Relaxed surfaces of TlScSe2 (R-3m)

Miller indices refer to the conventional cell with roughly a = 3.9 Å, c = 22.8 Å. A slab's termination, or an adsorbate's site, needn't be the most stable one. Unless it was free, the lattice is the bulk crystal's, which may come from another functional.

A (11-20) slab (7 Sc, 14 Se and 7 Tl atoms), relaxed in r2SCAN+rVV10:
28
Lattice="6.7106 0 0 2.2369 7.5923 0 0 0 26.523" pbc="T T F"
Tl 0 0 7.171
Se 2.401 2.376 7.214
Se 6.547 5.216 7.214
Sc 4.474 3.796 7.715
Tl 3.355 0 9.091
Sc 1.118 3.796 9.139
Se 5.656 2.2 9.338
Se 3.291 5.392 9.338
Se 2.236 2.329 11.251
Sc 4.474 3.796 11.346
Se 6.711 5.263 11.251
Tl 0 0 11.361
Tl 3.355 0 13.262
Se 5.578 2.303 13.262
Sc 1.118 3.796 13.262
Se 3.37 5.289 13.262
Tl 0 0 15.162
Sc 4.474 3.796 15.177
Se 2.236 2.329 15.272
Se 6.711 5.263 15.272
Se 5.656 2.2 17.186
Se 3.291 5.392 17.186
Tl 3.355 0 17.433
Sc 1.118 3.796 17.384
Sc 4.474 3.796 18.808
Se 2.401 2.376 19.309
Se 6.547 5.216 19.309
Tl 0 0 19.352

A (11-20) slab (10 Sc, 20 Se and 10 Tl atoms), relaxed in r2SCAN+rVV10 with the first 16 atoms held:
40
Lattice="6.7106 0 0 2.2369 7.5923 0 0 0 32.3345" pbc="T T F"
Tl 3.355 0 13.262
Se 5.592 2.297 13.262
Sc 1.118 3.796 13.262
Se 3.355 5.295 13.262
Tl 0 0 15.199
Se 2.237 2.297 15.199
Sc 4.474 3.796 15.199
Se 6.711 5.295 15.199
Tl 3.355 0 17.136
Se 5.592 2.297 17.136
Sc 1.118 3.796 17.136
Se 3.355 5.295 17.136
Tl 0 0 19.073
Se 2.237 2.297 19.073
Sc 4.474 3.796 19.073
Se 6.711 5.295 19.073
Tl 0 0 7.173
Se 2.4 2.375 7.22
Se 6.548 5.218 7.22
Sc 4.474 3.796 7.721
Tl 3.355 0 9.096
Sc 1.118 3.796 9.142
Se 5.657 2.202 9.342
Se 3.291 5.39 9.342
Se 2.238 2.327 11.259
Se 6.709 5.265 11.259
Tl 0 0 11.361
Sc 4.474 3.796 11.362
Tl 3.355 0 20.973
Sc 1.118 3.796 20.973
Se 5.593 2.327 21.075
Se 3.354 5.265 21.075
Se 2.301 2.202 22.993
Se 6.646 5.39 22.993
Tl 0 0 23.239
Sc 4.474 3.796 23.192
Sc 1.118 3.796 24.614
Se 5.755 2.375 25.114
Se 3.192 5.218 25.114
Tl 3.355 0 25.161
